Relaxed point defects in Ba2Bi2O5 (P21/c)

Each is one defect in a periodic cell, named by the atoms that it adds and removes. Nearby atoms may have rearranged, and its site needn't be the most stable one. Unless it was free, the lattice is the bulk crystal's, which may come from another functional.

O in place of one Ba atom (Ba11Bi12O31, charge -4), loosely relaxed in r2SCAN:
54
Lattice="1.0898 7.5428 -6.0699 8.5045 0 -6.0986 -6.3249 -7.5428 -6.0413" pbc="T T T"
O 0.216 -2.84 -13.892
Bi 3.415 -0.923 -13.866
Ba 5.213 3.16 -13.929
Bi 1.439 -4.543 -13.601
O 4.756 0.646 -13.613
Ba -0.459 -0.566 -13.036
O 4.392 -1.999 -12.333
O -2.524 -2.263 -12.206
O 2.198 -0.02 -12.15
O -0.189 -5.262 -12.01
O -0.03 1.974 -11.794
O -4.458 -0.594 -11.148
O 7.237 6.925 -11.09
Bi 1.257 -6.652 -10.932
Ba 4.689 0.609 -10.949
O 4.174 3.083 -10.884
Bi 2.92 4.75 -10.794
Bi -4.297 -2.908 -10.657
Bi 2.833 -2.769 -10.737
Ba 6.584 4.439 -10.572
O 4.293 -4.215 -10.511
Ba -0.781 -3.341 -10.293
O -0.105 -0.772 -10.252
Bi 1.076 0.943 -10.343
O -3.053 -4.588 -10.232
O 3.791 -1.473 -9.363
O 4.178 5.634 -9.427
O 1.675 3.708 -9.147
O 6.519 2.042 -9.033
O 1.699 -3.69 -8.946
O -3.363 -2.082 -8.944
O -0.644 -5.895 -8.756
O -0.477 1.763 -8.797
Ba -1.428 -0.571 -7.807
Ba 4.245 3.276 -7.845
O -3.754 -6.944 -7.702
Ba 5.862 -0.496 -7.702
O -0.945 4.465 -7.66
Bi 2.253 -0.843 -7.624
Ba -3.339 -4.435 -7.519
Bi 0.45 -4.806 -7.367
O 3.54 0.775 -7.447
Bi 0.476 2.969 -7.385
O -0.912 -3.182 -7.348
Bi 2.312 6.66 -7.216
O 8.099 0.696 -7.044
O 3.454 -2.018 -6.367
O -1.205 1.963 -5.905
O 1.163 -0.079 -5.789
Ba 3.745 0.516 -4.532
Ba -1.815 -3.233 -4.447
O -1.53 -0.651 -4.332
Bi -0.177 0.963 -4.33
O 0.467 3.683 -3.245

O in place of one Ba atom (Ba11Bi12O31, charge -3, atomic moments summing to 0.9 μB), loosely relaxed in r2SCAN:
54
Lattice="1.0898 7.5428 -6.0699 8.5045 0 -6.0986 -6.3249 -7.5428 -6.0413" pbc="T T T"
Ba 5.227 3.142 -13.959
O 0.173 -2.859 -13.902
Bi 3.432 -0.918 -13.838
Bi 1.415 -4.548 -13.616
O 4.774 0.647 -13.593
Ba -0.439 -0.555 -13.05
O 4.429 -2.003 -12.329
O -2.643 -2.27 -12.226
O 2.206 -0.038 -12.15
O -0.065 -5.155 -11.99
O -0.015 1.979 -11.802
O -4.717 -0.816 -11.234
O 7.122 7.003 -11.115
Bi 1.205 -6.655 -10.886
Ba 4.693 0.613 -10.934
Bi 2.86 -2.789 -10.754
O 4.179 3.089 -10.802
Bi 2.893 4.731 -10.791
O 4.298 -4.258 -10.554
Bi -4.228 -2.886 -10.62
Ba 6.559 4.463 -10.6
O -3.02 -4.59 -10.289
O -0.128 -0.746 -10.265
Bi 1.068 0.95 -10.335
Ba -0.745 -3.29 -10.248
O 3.833 -1.52 -9.358
O 4.088 5.664 -9.393
O 1.663 3.728 -9.115
O 1.713 -3.701 -8.963
O -3.271 -2.053 -8.964
O 6.535 2.029 -9.04
O -0.635 -5.898 -8.765
O -0.464 1.78 -8.783
Ba 4.215 3.26 -7.852
O -3.756 -6.953 -7.671
Ba -1.389 -0.552 -7.735
Ba 5.9 -0.508 -7.713
Bi 2.287 -0.877 -7.65
O -0.946 4.476 -7.625
Ba -3.309 -4.438 -7.492
Bi 0.471 -4.816 -7.371
O -0.883 -3.19 -7.354
O 3.579 0.74 -7.435
Bi 0.476 2.984 -7.367
Bi 2.275 6.645 -7.324
O 8.151 0.762 -6.982
O 3.437 -2.05 -6.344
O -1.207 1.973 -5.903
O 1.123 -0.093 -5.846
Ba 3.663 0.485 -4.527
Ba -1.813 -3.24 -4.441
O -1.51 -0.654 -4.352
Bi -0.165 0.943 -4.372
O 0.539 3.821 -3.234

O in place of one Bi atom (Ba12Bi11O31, charge +1), loosely relaxed in r2SCAN:
54
Lattice="1.0898 7.5428 -6.0699 8.5045 0 -6.0986 -6.3249 -7.5428 -6.0413" pbc="T T T"
Bi 3.5 -1.009 -13.776
O 4.734 0.648 -13.828
O 0.183 -3.158 -13.711
Ba 5.177 3.171 -13.614
Bi 1.594 -4.661 -13.475
Ba -0.29 -0.608 -13.509
O 4.778 -1.952 -12.446
O -2.879 -1.999 -12.347
O 2.089 0.323 -12.263
O -5.174 -0.058 -11.993
O -0.04 -5.526 -11.898
O -0.097 2.236 -11.881
Ba 4.59 0.473 -10.783
O -0.453 -0.601 -10.749
Ba -2.827 0.539 -10.679
Bi 2.839 4.67 -10.738
O 4.195 3.084 -10.584
O 7.028 6.865 -10.603
Ba -0.705 -3.187 -10.542
Bi 0.891 0.942 -10.468
Ba 6.6 4.312 -10.456
Bi 0.96 -6.659 -10.431
O 2.576 -3.536 -10.442
O 3.627 -4.462 -10.311
O -3.558 -1.743 -9.355
O 1.828 -3.449 -9.262
O 3.912 5.811 -9.302
O 1.626 3.781 -9.052
O 4.21 -1.595 -9.032
O -0.807 1.812 -8.977
O 6.94 1.658 -8.883
O -0.701 -5.848 -8.839
Ba -3.235 -4.299 -7.872
O -0.835 -3.131 -7.829
Bi 2.593 -1.007 -7.798
Ba 4.092 3.228 -7.732
Bi 2.375 6.676 -7.719
O -3.718 -6.828 -7.501
O 3.704 0.713 -7.484
Bi 0.355 2.826 -7.506
O -0.973 4.406 -7.524
Ba -1.381 -0.641 -7.387
Ba 6.124 -0.55 -7.381
Bi 0.305 -4.818 -7.316
O 3.436 -2.052 -6.196
O 1.105 -0.084 -6.183
O -1.331 1.961 -5.832
Bi 1.808 4.647 -4.796
Ba 3.562 0.555 -4.745
O 3.232 3.141 -4.608
O -1.478 -0.695 -4.531
Bi -0.183 0.903 -4.445
Ba -2.323 -3.085 -4.284
O 0.592 3.637 -3.138

O in place of one Bi atom (Ba12Bi11O31, charge -1), loosely relaxed in r2SCAN:
54
Lattice="1.0898 7.5428 -6.0699 8.5045 0 -6.0986 -6.3249 -7.5428 -6.0413" pbc="T T T"
O 2.744 -3.684 -15.177
Ba 5.11 3.218 -13.869
Bi 3.521 -0.978 -13.793
O 4.773 0.679 -13.776
O 0.153 -3.093 -13.556
Bi 1.519 -4.648 -13.479
Ba -0.278 -0.576 -13.532
O -2.863 -2.018 -12.366
O 2.071 0.386 -12.294
O -5.167 -0.133 -12.016
O -0.048 -5.58 -11.882
O -0.144 2.243 -11.891
Ba 4.672 0.546 -10.835
Bi 2.808 4.726 -10.782
O -0.397 -0.601 -10.732
Ba -2.795 0.524 -10.736
O 3.798 -4.552 -10.586
O -3.106 -4.389 -10.554
Ba -0.665 -3.227 -10.551
O 4.117 3.097 -10.597
O 6.946 6.841 -10.629
Bi 0.91 0.988 -10.494
Ba 6.539 4.296 -10.521
Bi 0.963 -6.715 -10.417
O 2.716 -3.603 -10.291
O 1.687 -4.296 -9.501
O -3.542 -1.689 -9.365
O 3.952 5.807 -9.362
O 4.275 -1.48 -9.09
O -0.805 1.837 -8.962
O 1.603 3.898 -9.018
O 6.707 1.839 -8.866
O -0.681 -5.832 -8.832
Bi 2.577 -0.968 -7.907
Ba -3.269 -4.278 -7.801
O -0.862 -3.103 -7.836
Ba 4.105 3.231 -7.799
Bi 2.361 6.647 -7.732
O -3.72 -6.842 -7.518
Bi 0.332 2.87 -7.492
O -1.017 4.433 -7.492
Ba -1.318 -0.591 -7.388
Ba 6.1 -0.49 -7.409
O 3.653 0.744 -7.426
Bi 0.31 -4.781 -7.32
O -3.685 -1.908 -6.366
O 3.36 -2.109 -6.298
O 1.052 -0.041 -6.033
O -1.294 1.984 -5.851
Ba 3.53 0.56 -4.764
Bi 1.798 4.663 -4.759
O -1.447 -0.655 -4.494
Bi -0.112 0.923 -4.449
Ba -2.337 -3.016 -4.285

O in place of one Bi atom (Ba12Bi11O31, charge -3), loosely relaxed in r2SCAN:
54
Lattice="1.0898 7.5428 -6.0699 8.5045 0 -6.0986 -6.3249 -7.5428 -6.0413" pbc="T T T"
O 4.625 0.853 -14.36
Bi 3.579 -0.829 -13.755
O 7.34 4.385 -13.66
O 0.118 -3.061 -13.615
Bi 1.462 -4.615 -13.407
Ba -0.275 -0.566 -13.437
O 5.09 -1.25 -12.436
O -2.857 -1.97 -12.323
O 2.232 0.319 -12.309
O -5.2 -0.021 -12.063
O -0.145 -5.494 -11.859
O -0.178 2.026 -11.855
O 3.943 -3.417 -11.43
Ba -2.752 0.377 -10.723
Ba 4.697 0.57 -10.66
Bi 2.799 4.676 -10.739
O -0.269 -0.688 -10.639
Ba 6.436 4.254 -10.585
O 6.964 6.844 -10.623
Bi 0.983 0.965 -10.487
Bi 0.899 -6.593 -10.38
Ba -0.819 -3.218 -10.383
O 4.074 3.062 -10.393
O 1.315 -4.137 -9.279
O -3.428 -1.903 -9.29
O 3.941 5.736 -9.328
O 4.048 -1.379 -9.018
O -0.656 1.743 -8.939
O 1.554 3.884 -8.913
O -0.804 -5.889 -8.777
O 6.661 1.837 -8.785
Ba 3.785 -4.059 -8.634
O -3.739 -6.903 -7.715
Bi 2.431 -0.888 -7.721
Ba 4.08 3.238 -7.654
Bi 2.308 6.611 -7.708
Ba -3.397 -4.335 -7.609
O -0.991 -3.098 -7.534
Bi 0.364 -4.725 -7.42
Ba -1.258 -0.471 -7.415
Ba 6.033 -0.535 -7.38
Bi 0.262 2.913 -7.439
O 3.591 0.754 -7.215
O 3.266 -2.223 -6.284
O 1.02 -0.21 -5.797
O -1.32 1.83 -5.746
O -4.275 -4.835 -5.06
Bi 1.745 4.625 -4.67
Ba 3.507 0.533 -4.566
O 3.106 3.07 -4.638
Ba -2.067 -3.079 -4.536
Bi -0.135 0.918 -4.262
O -1.426 -0.689 -4.073
O 0.503 3.71 -3.091

O in place of one Bi atom (Ba12Bi11O31, charge -2, atomic moments summing to 0.9 μB), loosely relaxed in r2SCAN:
54
Lattice="1.0898 7.5428 -6.0699 8.5045 0 -6.0986 -6.3249 -7.5428 -6.0413" pbc="T T T"
Ba 5.033 3.292 -14.055
O 4.694 0.743 -13.89
Bi 3.526 -0.956 -13.682
O 0.145 -3.113 -13.602
Bi 1.462 -4.722 -13.514
Ba -0.286 -0.58 -13.45
O 7.483 4.454 -13.485
O -2.886 -1.95 -12.316
O 2.135 0.232 -12.174
O -0.097 -5.526 -11.828
O 3.18 -3.719 -11.838
O -0.341 2.053 -11.843
O 4.06 -4.468 -11.101
Ba -2.766 0.499 -10.713
Ba 4.695 0.543 -10.725
Bi 2.796 4.703 -10.741
O -0.383 -0.642 -10.595
O 6.994 6.858 -10.607
Bi 0.88 1.009 -10.498
O 4.093 3.089 -10.485
Ba 6.508 4.294 -10.541
Ba -0.577 -3.228 -10.429
Bi 0.938 -6.606 -10.336
O -3.54 -1.739 -9.301
O 3.918 5.794 -9.318
O 1.529 -4.229 -9.125
O 4.22 -1.59 -9.065
O 1.506 3.882 -9.033
O 6.606 1.764 -8.894
O -0.901 1.891 -8.898
O -0.748 -5.902 -8.781
Bi 2.546 -0.963 -7.854
Ba -3.286 -4.285 -7.686
O -0.914 -3.082 -7.717
Ba 4.077 3.249 -7.709
Bi 2.324 6.677 -7.702
O -3.725 -6.852 -7.609
Bi 0.366 -4.724 -7.397
Ba -1.332 -0.54 -7.376
O 3.683 0.72 -7.399
Bi 0.286 2.862 -7.443
Ba 6.081 -0.505 -7.344
O 3.342 -2.142 -6.27
O -3.535 -1.678 -6.281
O -6.249 -7.44 -6
O 1.077 -0.005 -6.011
O -1.294 1.949 -5.807
Ba 3.549 0.559 -4.679
Bi 1.807 4.642 -4.706
O 3.236 3.148 -4.545
O -1.39 -0.679 -4.427
Bi -0.095 0.929 -4.402
Ba -2.183 -3.024 -4.282
O 0.521 3.704 -3.109

Ba in place of one O atom (Ba13Bi12O29, charge +2), loosely relaxed in r2SCAN:
54
Lattice="1.0898 7.5428 -6.0699 8.5045 0 -6.0986 -6.3249 -7.5428 -6.0413" pbc="T T T"
Ba 5.133 2.739 -14.224
Bi 3.35 -1.046 -13.722
O 4.741 0.475 -13.509
Ba -0.26 -0.592 -13.25
Bi 1.609 -4.733 -13.2
O 0.224 -3.138 -13.244
O 4.446 -2.079 -12.26
O -2.817 -1.944 -12.343
O 2.168 -0.054 -12.065
O -0.366 2 -12.038
O -0.051 -5.589 -11.873
O 7.232 2.482 -11.783
O 4.209 3.34 -11.45
Ba -2.772 0.542 -10.915
Ba 4.473 0.699 -10.862
O 7.015 6.754 -10.887
O 4.132 -4.446 -10.786
Bi 2.811 -2.813 -10.678
Bi 2.685 4.54 -10.683
O -0.439 -0.622 -10.472
Bi 0.929 -6.746 -10.43
Ba -0.765 -3.177 -10.41
Bi 0.85 1.043 -10.426
Ba 6.696 4.335 -9.814
O 4.11 5.62 -9.568
O 1.593 -4.213 -9.273
O -3.454 -1.697 -9.283
O 3.894 -1.861 -9.148
O 2.061 3.322 -9.083
O -0.635 -6.05 -8.899
O -5.656 -3.668 -8.909
O -0.809 1.844 -8.867
O 6.838 1.961 -8.788
O -1.034 4.561 -7.88
O -3.673 -6.941 -7.836
Bi 2.05 -0.547 -7.829
Ba 6.438 -0.29 -7.784
Bi 2.428 6.565 -7.802
O -0.947 -3.181 -7.723
Ba -3.32 -4.352 -7.643
Ba -1.427 -0.655 -7.53
Bi 0.333 -4.799 -7.442
Bi 0.255 2.921 -7.378
Ba 4.089 3.062 -7.369
O 3.867 0.377 -7.166
Ba 4.411 -2.183 -6.445
O 0.773 0.677 -6.43
O -1.574 -0.448 -4.6
O 3.168 3.148 -4.64
Bi 1.788 4.704 -4.621
Ba -2.091 -3.115 -4.45
Bi -0.182 1.11 -4.493
Ba 3.608 0.654 -4.428
O 0.107 0.186 -0.278

Ba in place of one O atom (Ba13Bi12O29, charge +3, atomic moments summing to 0.8 μB), loosely relaxed in r2SCAN:
54
Lattice="1.0898 7.5428 -6.0699 8.5045 0 -6.0986 -6.3249 -7.5428 -6.0413" pbc="T T T"
Ba 5.145 2.741 -14.25
Bi 3.34 -1.046 -13.731
O 4.719 0.485 -13.543
O 0.232 -3.149 -13.255
Bi 1.624 -4.739 -13.206
Ba -0.266 -0.612 -13.24
O -2.837 -1.945 -12.321
O 4.441 -2.045 -12.247
O 2.144 0.003 -12.062
O -0.309 2.005 -11.956
O -0.068 -5.597 -11.89
O 7.238 2.458 -11.812
O 4.202 3.358 -11.498
Ba -2.794 0.528 -10.891
Ba 4.496 0.735 -10.908
O 6.986 6.753 -10.924
O 4.146 -4.427 -10.8
Bi 2.813 -2.807 -10.699
Bi 2.697 4.525 -10.651
Bi 0.909 -6.761 -10.451
Ba -0.757 -3.19 -10.392
O -0.446 -0.636 -10.445
Bi 0.832 1.027 -10.436
Ba 6.722 4.337 -9.816
O 4.13 5.586 -9.535
O 1.605 -4.201 -9.273
O -3.477 -1.697 -9.258
O 3.834 -1.815 -9.137
O 2.075 3.236 -9.138
O -0.633 -6.052 -8.886
O -5.64 -3.676 -8.88
O -0.81 1.851 -8.868
O 6.886 1.948 -8.821
Bi 2.041 -0.517 -7.881
O -1.049 4.572 -7.873
O -3.666 -6.937 -7.801
Ba 6.421 -0.278 -7.793
Bi 2.422 6.577 -7.783
O -0.918 -3.189 -7.691
Ba -3.305 -4.346 -7.621
Bi 0.386 -4.802 -7.463
Ba -1.455 -0.666 -7.526
Bi 0.234 2.933 -7.378
Ba 4.098 3.094 -7.343
O 3.796 0.373 -7.168
O 0.812 0.629 -6.462
Ba 4.401 -2.189 -6.448
O -1.563 -0.447 -4.61
O 3.177 3.15 -4.625
Bi 1.79 4.694 -4.608
Ba -2.081 -3.098 -4.456
Bi -0.175 1.103 -4.498
Ba 3.604 0.663 -4.387
O 0.094 0.18 -0.276

Ba in place of one Bi atom (Ba13Bi11O30, charge -1), loosely relaxed in r2SCAN:
54
Lattice="1.0898 7.5428 -6.0699 8.5045 0 -6.0986 -6.3249 -7.5428 -6.0413" pbc="T T T"
O 2.692 -3.689 -15.154
Ba 5.132 3.298 -14.095
Bi 3.513 -0.844 -13.919
O 4.811 0.767 -13.789
Bi 1.446 -4.729 -13.556
O 0.188 -3.079 -13.607
Ba -0.291 -0.564 -13.481
O 4.675 -1.86 -12.52
O 2.218 -0.068 -12.176
O -0.121 -5.444 -11.879
O -0.283 1.848 -11.879
Ba 2.563 -2.609 -10.978
Ba 4.71 0.609 -10.884
Ba -2.689 0.613 -10.78
Bi 2.859 4.688 -10.783
O 4.27 -4.459 -10.742
O 7.018 6.886 -10.697
O -0.237 -0.796 -10.568
O 4.188 3.108 -10.572
Bi 0.945 -6.616 -10.486
Bi 0.958 0.91 -10.482
Ba 6.544 4.334 -10.545
Ba -0.972 -3.257 -10.351
O -3.411 -1.761 -9.373
O 3.943 5.775 -9.333
O 4.007 -1.471 -9.207
O 1.606 3.76 -9.137
O 1.453 -3.819 -9.011
O -0.727 -5.845 -8.859
O -0.634 1.675 -8.88
O 6.6 1.797 -8.911
Ba 4.123 3.225 -7.78
Bi 2.432 -0.879 -7.744
Bi 2.309 6.602 -7.72
O -3.762 -6.91 -7.584
Ba -3.409 -4.341 -7.644
O -0.974 4.419 -7.637
O -1.047 -3.174 -7.472
Ba 5.993 -0.564 -7.491
Bi 0.384 2.866 -7.467
Bi 0.354 -4.718 -7.423
Ba -1.345 -0.592 -7.404
O 3.647 0.753 -7.348
O 3.431 -2.05 -6.287
O 3.409 5.476 -6.312
O -6.321 -7.536 -6.044
O 1.069 -0.048 -5.965
O -1.217 2.02 -5.836
Ba 3.545 0.548 -4.65
Bi 1.753 4.682 -4.706
Ba -1.994 -3.207 -4.454
O -1.479 -0.66 -4.542
O 3.034 3.068 -4.506
Bi -0.123 0.901 -4.415

Bi in place of one O atom (Ba12Bi13O29, charge +1), loosely relaxed in r2SCAN:
54
Lattice="1.0898 7.5428 -6.0699 8.5045 0 -6.0986 -6.3249 -7.5428 -6.0413" pbc="T T T"
Bi 3.194 -1.92 -13.874
O 0.212 -3.128 -13.623
Bi 3.574 0.879 -13.611
Ba 5.411 3.551 -13.608
Ba -0.161 -0.502 -13.545
Bi 1.415 -4.848 -13.397
O 2.325 -0.04 -12.068
O -0.217 2.032 -11.96
Ba -2.772 0.539 -10.885
Bi 2.929 4.692 -10.754
O -0.395 -0.62 -10.732
O 4.327 3.17 -10.748
Bi 2.947 -2.989 -10.635
Ba -0.798 -3.127 -10.513
Bi 0.888 1 -10.481
Bi 0.935 -6.492 -10.42
Ba 4.658 0.605 -10.418
O 7.122 6.917 -10.439
Ba 6.631 4.352 -10.307
O 4.161 -4.6 -10.16
O -3.647 -1.861 -9.333
O 4.075 -1.802 -9.31
O 1.699 3.602 -9.273
O 4.024 5.753 -9.283
O -0.658 -5.582 -8.926
O 1.619 -3.435 -8.913
O -0.664 1.721 -8.868
O 6.719 1.707 -8.896
Ba -3.128 -4.523 -7.96
O -1.06 -2.921 -7.763
Bi 2.329 -0.863 -7.776
O 3.691 0.72 -7.755
Bi 2.328 6.621 -7.778
Ba 4.118 3.25 -7.689
O -0.711 4.518 -7.676
O -3.683 -6.965 -7.565
Bi 0.493 2.823 -7.494
Bi 0.358 -4.412 -7.409
Ba -1.453 -0.511 -7.392
Ba 6.076 -0.566 -7.331
O -3.91 -2.534 -6.297
O 3.51 -1.795 -6.281
O 3.345 5.516 -6.285
O 1.071 0.128 -6.185
O 6.059 1.998 -5.963
O -1.144 2.172 -5.841
Bi 1.773 4.601 -4.871
Ba 3.598 0.541 -4.782
O 3.17 3.081 -4.767
O -1.508 -0.61 -4.697
Bi -0.127 0.931 -4.464
Ba -1.969 -3.199 -4.414
O 0.647 3.662 -3.056
O -0.005 0.075 -0.098

Bi in place of one O atom (Ba12Bi13O29, charge +3), loosely relaxed in r2SCAN:
54
Lattice="1.0898 7.5428 -6.0699 8.5045 0 -6.0986 -6.3249 -7.5428 -6.0413" pbc="T T T"
O 1.118 -0.713 -15.926
O 2.733 -3.778 -15.093
Bi 3.47 -1.049 -13.967
O 4.75 0.64 -13.909
Ba 5.139 3.27 -13.945
Bi 1.509 -4.77 -13.529
Ba -0.156 -0.639 -13.466
O 0.128 -3.253 -13.297
O 4.499 -2.041 -12.379
O 2.195 0.06 -12.337
O -0.101 2.002 -11.856
Bi 8.594 6.924 -11.659
O 0.221 -6.023 -11.633
Ba 4.569 0.692 -11.181
Bi 2.864 -2.795 -10.97
Bi 2.874 4.767 -10.828
O 4.119 -4.44 -10.653
Ba -2.651 0.562 -10.712
O -0.302 -0.692 -10.588
O 4.173 3.155 -10.62
Ba -0.883 -3.162 -10.501
Bi 1.037 0.858 -10.456
Ba 6.554 4.261 -10.472
Bi 1.199 -5.974 -9.67
O 3.754 -1.666 -9.464
O 1.474 -3.839 -9.25
O -3.288 -1.955 -9.317
O 4.013 5.865 -9.35
O -0.515 1.736 -8.974
O 1.722 4.133 -9.004
O 6.622 1.885 -8.949
O -0.715 -5.591 -8.715
Ba 5.742 -0.598 -8.278
Ba 4.08 3.131 -7.853
O -1.069 4.435 -7.872
Bi 2.514 6.463 -7.905
Ba -3.293 -4.46 -7.735
Bi 2.244 -0.894 -7.671
Ba -1.357 -0.517 -7.473
O 3.586 0.665 -7.525
Bi 0.358 2.996 -7.523
O -3.688 -6.998 -7.367
O -1.045 -3.025 -7.269
Bi 0.273 -4.561 -7.104
O 3.434 -2.024 -6.329
O 3.354 5.355 -6.326
O 1.146 -0.131 -5.893
O -1.209 2.081 -5.944
Ba 3.865 0.483 -4.81
Bi 1.876 4.513 -4.66
O -1.579 -0.574 -4.644
O 3.155 2.918 -4.555
Ba -1.976 -3.185 -4.545
Bi -0.16 0.943 -4.483

Bi in place of one O atom (Ba12Bi13O29, charge +5), loosely relaxed in r2SCAN:
54
Lattice="1.0898 7.5428 -6.0699 8.5045 0 -6.0986 -6.3249 -7.5428 -6.0413" pbc="T T T"
Bi 3.475 -0.998 -13.978
O 4.673 0.713 -13.955
Ba 5.239 3.276 -14.048
O 0.135 -3.173 -13.573
Bi 1.432 -4.763 -13.484
Ba -0.087 -0.607 -13.463
O 7.68 4.822 -12.922
O 4.563 -1.935 -12.437
O 2.207 -0.023 -12.072
O 0.007 2.036 -11.939
O -0.108 -5.551 -11.783
Bi 8.702 6.319 -11.806
Ba 4.645 0.725 -11.214
Bi 2.97 -2.749 -11.028
O 4.205 -4.429 -10.914
Bi 2.783 4.709 -10.779
Ba -2.635 0.6 -10.708
O -2.993 -4.621 -10.458
Bi 1.095 0.935 -10.479
Ba -0.803 -3.067 -10.427
O -0.34 -0.545 -10.407
O 3.953 3.051 -10.436
Ba 6.349 4.165 -10.39
O 7.285 6.702 -10.386
Bi 1.122 -6.015 -10.15
O 1.552 -4.055 -9.369
O 3.964 -1.859 -9.426
O 3.989 5.798 -9.361
O -3.413 -1.802 -9.303
O 6.677 1.824 -8.966
O -5.639 -3.856 -8.914
O -0.846 2.279 -8.866
O 1.509 4.277 -8.852
O -0.472 -5.877 -8.779
Ba 5.74 -0.504 -8.257
Bi 2.539 6.519 -7.965
Bi 2.222 -0.963 -7.692
Ba 4.049 3.137 -7.685
Ba -3.25 -4.514 -7.594
O -0.919 -3.101 -7.549
Ba -1.375 -0.527 -7.493
O 3.564 0.605 -7.532
Bi 0.38 2.997 -7.388
O -3.575 -7.05 -7.331
Bi 0.434 -4.623 -7.279
O 3.28 -2.155 -6.282
O 3.123 5.375 -6.272
O 1.027 -0.073 -6.091
O -1.279 2.051 -5.93
Ba 3.811 0.434 -4.843
Ba -1.882 -3.174 -4.606
O -1.559 -0.592 -4.586
Bi -0.166 0.941 -4.496
Bi 1.934 4.358 -4.488

Bi in place of one O atom (Ba12Bi13O29, charge -1), loosely relaxed in r2SCAN:
54
Lattice="1.0898 7.5428 -6.0699 8.5045 0 -6.0986 -6.3249 -7.5428 -6.0413" pbc="T T T"
Bi 3.845 0.841 -14.099
O 0.196 -3.056 -13.834
Ba -0.265 -0.489 -13.698
Ba 5.463 3.534 -13.631
Bi 3.083 -1.719 -13.484
O -2.883 -1.928 -12.363
O 4.633 -2.276 -12.128
O -0.266 1.716 -11.968
O 1.909 -0.867 -11.719
Ba -2.736 0.584 -10.93
O 4.337 3.168 -10.779
Bi 2.958 4.715 -10.794
Bi 0.922 -6.424 -10.574
Bi 2.953 -3.046 -10.572
Ba 4.583 0.522 -10.6
O 7.082 6.996 -10.534
Ba -0.799 -3.147 -10.431
Bi 0.866 0.785 -10.438
Ba 6.656 4.404 -10.447
O 4.393 -4.521 -10.196
O -0.577 -0.653 -10.15
O 4.041 5.814 -9.349
O -3.45 -2.029 -9.197
O 4.007 -1.782 -9.242
O 1.771 3.769 -9.193
O 6.648 1.735 -8.988
O -0.713 -5.55 -8.916
O -0.513 1.813 -8.857
O 1.69 -3.457 -8.723
Ba -3.205 -4.394 -7.855
O 3.627 0.747 -7.852
Bi 2.32 -0.89 -7.779
Bi 2.318 6.621 -7.798
O -3.761 -6.881 -7.722
Ba 4.143 3.27 -7.747
O -0.68 4.582 -7.615
O -1.02 -3.032 -7.47
Bi 7.743 2.796 -7.528
Ba -1.383 -0.55 -7.442
Ba 6.022 -0.481 -7.444
Bi 0.559 2.9 -7.447
Bi 0.403 -4.597 -7.336
O 3.554 -1.763 -6.285
O 8.481 0.126 -6.236
O 1.127 0.142 -6.136
O 5.987 2.082 -6.124
O -1.146 2.148 -5.912
Ba 3.544 0.612 -4.815
O 3.183 3.128 -4.792
O -1.541 -0.595 -4.656
Bi 1.812 4.68 -4.729
Ba -1.852 -3.201 -4.441
Bi -0.159 0.976 -4.445
O 0.519 3.436 -3.327

Bi in place of one O atom (Ba12Bi13O29, charge +2, atomic moments summing to 0.8 μB), loosely relaxed in r2SCAN:
54
Lattice="1.0898 7.5428 -6.0699 8.5045 0 -6.0986 -6.3249 -7.5428 -6.0413" pbc="T T T"
O 1.047 -0.539 -16.055
O 2.759 -3.737 -14.994
Bi 3.496 -1.077 -14.024
Ba 5.129 3.245 -13.962
O 4.779 0.611 -13.927
Bi 1.423 -4.775 -13.458
O 0.137 -3.164 -13.535
Ba -0.119 -0.581 -13.463
O 4.494 -2.034 -12.398
O 2.197 0.033 -12.242
O -0.069 2.023 -11.869
O -0.061 -5.469 -11.644
Bi 8.762 6.667 -11.619
Ba 4.578 0.669 -11.182
Bi 2.857 -2.778 -10.982
Bi 2.88 4.757 -10.829
O 4.133 -4.422 -10.683
Ba -2.677 0.55 -10.694
O -0.314 -0.656 -10.577
O 4.176 3.143 -10.627
Bi 1.047 0.882 -10.465
Ba -0.919 -3.125 -10.447
Ba 6.544 4.287 -10.398
O -3.07 -4.732 -10.342
Bi 1.065 -5.955 -9.922
O 3.76 -1.646 -9.486
O 4.034 5.849 -9.362
O -3.354 -1.982 -9.298
O 1.487 -3.82 -9.199
O -0.581 1.731 -8.961
O 1.72 4.088 -9.024
O 6.62 1.852 -8.936
O -0.709 -5.597 -8.696
Ba 5.769 -0.614 -8.228
O -1.093 4.41 -7.927
Bi 2.56 6.438 -7.891
Ba 4.109 3.123 -7.842
Ba -3.269 -4.489 -7.654
Bi 2.239 -0.908 -7.702
O 3.579 0.655 -7.557
Ba -1.332 -0.519 -7.461
Bi 0.337 2.982 -7.535
O -3.66 -7.029 -7.316
O -0.984 -3.021 -7.274
Bi 0.348 -4.566 -7.174
O 3.425 -2.041 -6.362
O 3.359 5.283 -6.328
O 1.129 -0.104 -5.926
O -1.216 2.084 -5.905
Ba 3.89 0.465 -4.862
O -1.559 -0.588 -4.623
Bi 1.863 4.309 -4.598
Ba -1.946 -3.201 -4.547
Bi -0.15 0.941 -4.462
